Relaxed structures from a DFT study of Ru (P63/mmc); in tension along [10-11]

They can include metastable forms, forms that only their symmetry keeps from distorting, and reference structures, such as a clean host or a free molecule. Many lattices were held, and may come from another functional.

The crystal (Ru), relaxed in r2SCAN with its tensile strain held at 1% and its other strains free:
{"group": "C2/m", "cell": {"a": 4.705, "b": 2.698, "c": 4.273, "beta": 90.72}, "sites": [["Ru", "4i", 0.1665, 0.5, 0.25]]}

The crystal (Ru), relaxed in r2SCAN with its tensile strain held at 2.5% and its other strains free:
{"group": "C2/m", "cell": {"a": 4.736, "b": 2.69, "c": 4.292, "beta": 91.79}, "sites": [["Ru", "4i", 0.1663, 0.5, 0.7499]]}

The crystal (Ru), relaxed in r2SCAN with its tensile strain held at 5% and its other strains free:
{"group": "C2/m", "cell": {"a": 4.785, "b": 2.677, "c": 4.328, "beta": 93.56}, "sites": [["Ru", "4i", 0.167, 0.5, 0.7494]]}

The crystal (Ru), relaxed in r2SCAN with its tensile strain held at 7.5% and its other strains free:
{"group": "C2/m", "cell": {"a": 4.831, "b": 2.665, "c": 4.364, "beta": 95.37}, "sites": [["Ru", "4i", 0.1689, 0.5, 0.748]]}

The crystal (Ru), relaxed in r2SCAN with its tensile strain held at 12.5% and its other strains free:
{"group": "C2/m", "cell": {"a": 4.489, "b": 2.732, "c": 4.488, "beta": 105.03}, "sites": [["Ru", "4i", 0.2499, 0.5, 0.25]]}

The crystal (Ru), relaxed in r2SCAN with its tensile strain held at 8.75% and its other strains free:
{"group": "C2/m", "cell": {"a": 4.844, "b": 2.661, "c": 4.388, "beta": 96.35}, "sites": [["Ru", "4i", 0.1715, 0.5, 0.7465]]}

The crystal (Ru), relaxed in r2SCAN with its tensile strain held at 11.25% and its other strains free:
{"group": "C2/m", "cell": {"a": 4.835, "b": 2.654, "c": 4.446, "beta": 98.66}, "sites": [["Ru", "4i", 0.1806, 0.5, 0.7424]]}

The crystal (Ru), relaxed in r2SCAN with its tensile strain held at 10.63% and its other strains free:
{"group": "C2/m", "cell": {"a": 4.853, "b": 2.655, "c": 4.427, "beta": 97.91}, "sites": [["Ru", "4i", 0.1767, 0.5, 0.744]]}

The crystal (Ru), relaxed in r2SCAN with its tensile strain held at 10% and its other strains free:
{"group": "C2/m", "cell": {"a": 4.853, "b": 2.656, "c": 4.412, "beta": 97.37}, "sites": [["Ru", "4i", 0.1745, 0.5, 0.7451]]}

The crystal (Ru), relaxed in PBEsol with its tensile strain held at 1% and its other strains free:
{"group": "C2/m", "cell": {"a": 4.683, "b": 2.686, "c": 4.259, "beta": 90.72}, "sites": [["Ru", "4i", 0.1665, 0.5, 0.75]]}

The crystal (Ru), relaxed in PBEsol with its tensile strain held at 2.5% and its other strains free:
{"group": "C2/m", "cell": {"a": 4.714, "b": 2.677, "c": 4.279, "beta": 91.78}, "sites": [["Ru", "4i", 0.1663, 0.5, 0.7499]]}

The crystal (Ru), relaxed in PBEsol with its tensile strain held at 5% and its other strains free:
{"group": "C2/m", "cell": {"a": 4.763, "b": 2.665, "c": 4.315, "beta": 93.56}, "sites": [["Ru", "4i", 0.167, 0.5, 0.7494]]}

The crystal (Ru), relaxed in PBEsol with its tensile strain held at 7.5% and its other strains free:
{"group": "C2/m", "cell": {"a": 4.808, "b": 2.653, "c": 4.353, "beta": 95.35}, "sites": [["Ru", "4i", 0.1688, 0.5, 0.248]]}

The crystal (Ru), relaxed in PBEsol with its tensile strain held at 12.5% and its other strains free:
{"group": "C2/m", "cell": {"a": 4.47, "b": 2.72, "c": 4.471, "beta": 105.04}, "sites": [["Ru", "4i", 0.2499, 0, 0.2498]]}

The crystal (Ru), relaxed in PBEsol with its tensile strain held at 8.75% and its other strains free:
{"group": "C2/m", "cell": {"a": 4.82, "b": 2.649, "c": 4.376, "beta": 96.34}, "sites": [["Ru", "4i", 0.1714, 0.5, 0.7466]]}

The crystal (Ru), relaxed in PBEsol with its tensile strain held at 11.25% and its other strains free:
{"group": "C2/m", "cell": {"a": 4.809, "b": 2.643, "c": 4.435, "beta": 98.68}, "sites": [["Ru", "4i", 0.1809, 0.5, 0.7425]]}

The crystal (Ru), relaxed in PBEsol with its tensile strain held at 10.63% and its other strains free:
{"group": "C2/m", "cell": {"a": 4.829, "b": 2.643, "c": 4.415, "beta": 97.91}, "sites": [["Ru", "4i", 0.1766, 0.5, 0.7442]]}

The crystal (Ru), relaxed in PBEsol with its tensile strain held at 10% and its other strains free:
{"group": "C2/m", "cell": {"a": 4.829, "b": 2.644, "c": 4.4, "beta": 97.36}, "sites": [["Ru", "4i", 0.1744, 0.5, 0.2452]]}

The crystal (Ru), relaxed in RPBE with its tensile strain held at 1% and its other strains free:
{"group": "C2/m", "cell": {"a": 4.758, "b": 2.729, "c": 4.323, "beta": 90.72}, "sites": [["Ru", "4i", 0.1665, 0.5, 0.25]]}

The crystal (Ru), relaxed in RPBE with its tensile strain held at 2.5% and its other strains free:
{"group": "C2/m", "cell": {"a": 4.79, "b": 2.721, "c": 4.344, "beta": 91.78}, "sites": [["Ru", "4i", 0.1664, 0.5, 0.7499]]}

The crystal (Ru), relaxed in RPBE with its tensile strain held at 5% and its other strains free:
{"group": "C2/m", "cell": {"a": 4.84, "b": 2.709, "c": 4.38, "beta": 93.55}, "sites": [["Ru", "4i", 0.1671, 0.5, 0.2494]]}

The crystal (Ru), relaxed in RPBE with its tensile strain held at 7.5% and its other strains free:
{"group": "C2/m", "cell": {"a": 4.884, "b": 2.697, "c": 4.419, "beta": 95.36}, "sites": [["Ru", "4i", 0.1694, 0.5, 0.7477]]}

The crystal (Ru), relaxed in RPBE with its tensile strain held at 10% and its other strains free:
{"group": "C2/m", "cell": {"a": 4.909, "b": 2.688, "c": 4.467, "beta": 97.32}, "sites": [["Ru", "4i", 0.1747, 0.5, 0.7447]]}

The crystal (Ru), relaxed in RPBE with its tensile strain held at 12.5% and its other strains free:
{"group": "C2/m", "cell": {"a": 4.539, "b": 2.763, "c": 4.54, "beta": 105.06}, "sites": [["Ru", "4i", 0.2499, 0, 0.25]]}

The crystal (Ru), relaxed in RPBE with its tensile strain held at 8.75% and its other strains free:
{"group": "C2/m", "cell": {"a": 4.898, "b": 2.692, "c": 4.442, "beta": 96.33}, "sites": [["Ru", "4i", 0.1717, 0.5, 0.7464]]}

The crystal (Ru), relaxed in RPBE with its tensile strain held at 11.25% and its other strains free:
{"group": "C2/m", "cell": {"a": 4.885, "b": 2.686, "c": 4.502, "beta": 98.68}, "sites": [["Ru", "4i", 0.1813, 0.5, 0.2421]]}

The crystal (Ru), relaxed in RPBE with its tensile strain held at 10.63% and its other strains free:
{"group": "C2/m", "cell": {"a": 4.906, "b": 2.686, "c": 4.482, "beta": 97.91}, "sites": [["Ru", "4i", 0.1771, 0.5, 0.7437]]}

The crystal (Ru), relaxed in RPBE with its tensile strain held at 9.61% and its other strains free:
{"group": "C2/m", "cell": {"a": 4.906, "b": 2.689, "c": 4.458, "beta": 97.02}, "sites": [["Ru", "4i", 0.1736, 0.5, 0.7455]]}
